Relaxed surfaces of SiAl3Pt2 (P4/nmm)

Miller indices refer to the conventional cell with roughly a = 4.1 Å, c = 11.7 Å. A slab's termination, or an adsorbate's site, needn't be the most stable one. Unless it was free, the lattice is the bulk crystal's, which may come from another functional.

A (102) slab (24 Al, 16 Pt and 8 Si atoms), relaxed in r2SCAN:
48
Lattice="4.1661 0 0 0 14.2704 0 0 0 26.13" pbc="T T F"
Si 3.125 11.231 7.253
Al 1.042 0.464 7.412
Al 3.125 4.112 7.473
Al 1.042 7.713 7.454
Pt 1.042 12.294 7.922
Pt 3.125 1.671 8.039
Pt 1.042 5.313 8.082
Pt 3.125 8.966 8.124
Al 1.042 2.886 8.848
Si 1.042 10.045 8.817
Al 3.125 13.497 8.793
Al 3.125 6.51 8.89
Si 3.125 8.816 10.543
Al 1.042 12.339 10.484
Al 3.125 1.659 10.56
Al 1.042 5.279 10.59
Pt 1.042 9.87 11.273
Pt 3.125 13.507 11.335
Pt 1.042 2.873 11.401
Pt 3.125 6.545 11.478
Al 1.042 0.442 12.229
Si 1.042 7.596 12.2
Al 3.125 11.112 12.178
Al 3.125 4.066 12.254
Si 3.125 6.349 13.93
Al 1.042 9.88 13.876
Al 3.125 13.503 13.901
Al 1.042 2.834 13.952
Pt 1.042 7.4 14.652
Pt 3.125 11.072 14.729
Pt 1.042 0.439 14.795
Pt 3.125 4.075 14.857
Al 3.125 8.666 15.54
Al 3.125 1.607 15.646
Si 1.042 5.129 15.587
Al 1.042 12.287 15.57
Al 1.042 7.435 17.24
Al 1.042 0.449 17.337
Si 3.125 3.9 17.313
Al 3.125 11.06 17.282
Pt 1.042 4.979 18.006
Pt 3.125 8.632 18.048
Pt 1.042 12.275 18.091
Pt 3.125 1.651 18.208
Al 3.125 6.233 18.676
Al 1.042 9.834 18.657
Al 3.125 13.482 18.718
Si 1.042 2.715 18.877

A (101) slab (18 Al, 12 Pt and 6 Si atoms), relaxed in r2SCAN:
36
Lattice="4.1661 0 0 0 12.3116 0 0 0 25.9392" pbc="T T F"
Al 1.042 7.469 7.501
Pt 3.125 8.82 7.794
Si 1.042 10.133 7.998
Al 3.125 3.818 8.419
Pt 1.042 5.182 8.59
Al 3.125 6.557 9.008
Al 1.042 0.162 9.087
Pt 3.125 1.552 9.541
Al 1.042 2.937 9.959
Si 3.125 9.232 10.1
Pt 1.042 10.337 10.588
Al 1.042 5.761 11.009
Al 3.125 11.813 11.057
Pt 3.125 7.215 11.507
Al 3.125 2.263 11.968
Si 1.042 8.404 12.044
Pt 1.042 3.65 12.422
Al 3.125 5.036 12.93
Al 1.042 11.129 13.009
Pt 3.125 0.203 13.517
Si 3.125 7.76 13.895
Al 1.042 1.59 13.971
Pt 1.042 8.95 14.432
Al 1.042 4.351 14.882
Al 3.125 10.403 14.93
Pt 3.125 5.827 15.352
Si 1.042 6.933 15.84
Al 3.125 0.916 15.98
Pt 1.042 2.301 16.398
Al 3.125 3.691 16.853
Al 1.042 9.608 16.931
Pt 3.125 10.983 17.35
Al 1.042 0.034 17.52
Si 3.125 6.032 17.942
Pt 1.042 7.344 18.146
Al 3.125 8.695 18.438

A (100) slab (18 Al, 12 Pt and 6 Si atoms), relaxed in r2SCAN:
36
Lattice="4.1661 0 0 0 11.5853 0 0 0 24.6353" pbc="T T F"
Si 3.125 0.148 6.972
Al 3.125 2.704 7.085
Pt 1.042 4.175 7.182
Pt 1.042 10.466 7.242
Al 3.125 5.514 7.287
Al 3.125 9.071 7.341
Pt 3.125 7.27 9.055
Al 1.042 2.852 9.245
Al 1.042 5.77 9.18
Al 1.042 8.741 9.162
Si 1.042 0.077 9.255
Pt 3.125 1.314 9.309
Al 3.125 5.817 11.216
Al 3.125 8.702 11.22
Al 3.125 2.885 11.325
Pt 1.042 4.337 11.299
Pt 1.042 10.254 11.252
Si 3.125 11.557 11.338
Si 1.042 0.028 13.297
Pt 3.125 7.248 13.336
Al 1.042 8.7 13.31
Pt 3.125 1.331 13.383
Al 1.042 2.883 13.415
Al 1.042 5.768 13.419
Pt 1.042 10.271 15.327
Al 3.125 8.733 15.391
Si 3.125 11.508 15.38
Al 3.125 2.844 15.474
Al 3.125 5.815 15.456
Pt 1.042 4.315 15.58
Al 1.042 2.514 17.294
Al 1.042 6.071 17.349
Pt 3.125 1.119 17.394
Pt 3.125 7.41 17.453
Al 1.042 8.881 17.55
Si 1.042 11.437 17.663

A (201) slab (30 Al, 20 Pt and 10 Si atoms), relaxed in r2SCAN:
60
Lattice="4.1661 0 0 0 23.5421 0 0 0 25.4742" pbc="T T F"
Al 1.042 8.359 7.484
Pt 3.125 9.741 7.545
Si 1.042 11.06 7.505
Al 1.042 13.548 8.09
Pt 3.125 14.974 8.461
Al 1.042 16.273 8.775
Pt 1.042 6.292 8.935
Al 3.125 4.933 8.983
Al 3.125 7.728 9.128
Al 1.042 19.793 9.398
Pt 3.125 21.176 9.521
Si 1.042 22.511 9.531
Si 3.125 10.572 9.739
Pt 1.042 11.78 10.011
Al 1.042 1.452 10.254
Al 3.125 13.296 10.253
Pt 3.125 2.893 10.497
Al 1.042 4.307 10.633
Al 3.125 16.228 10.674
Pt 1.042 17.717 10.802
Al 3.125 19.149 11.113
Al 1.042 7.299 11.222
Pt 3.125 8.818 11.457
Si 3.125 21.989 11.712
Si 1.042 10.097 11.758
Pt 1.042 23.147 12.069
Al 3.125 1.116 12.317
Al 1.042 12.971 12.272
Pt 3.125 14.443 12.53
Al 1.042 15.901 12.672
Al 3.125 3.955 12.802
Pt 1.042 5.413 12.944
Al 3.125 6.885 13.202
Al 1.042 18.74 13.158
Pt 3.125 20.251 13.405
Si 3.125 9.759 13.716
Si 1.042 21.409 13.762
Pt 1.042 11.038 14.017
Al 3.125 12.557 14.253
Al 1.042 0.707 14.362
Pt 3.125 2.138 14.672
Al 1.042 3.628 14.8
Al 3.125 15.549 14.841
Pt 1.042 16.963 14.977
Al 1.042 6.559 15.222
Al 3.125 18.403 15.22
Pt 3.125 8.076 15.463
Si 1.042 9.284 15.735
Si 3.125 20.887 15.943
Pt 1.042 22.221 15.953
Al 3.125 0.063 16.076
Al 1.042 12.128 16.346
Pt 3.125 13.564 16.539
Al 1.042 14.923 16.492
Al 3.125 3.583 16.7
Pt 1.042 4.882 17.014
Al 3.125 6.307 17.384
Pt 1.042 10.115 17.93
Si 3.125 8.796 17.969
Al 3.125 11.497 17.99
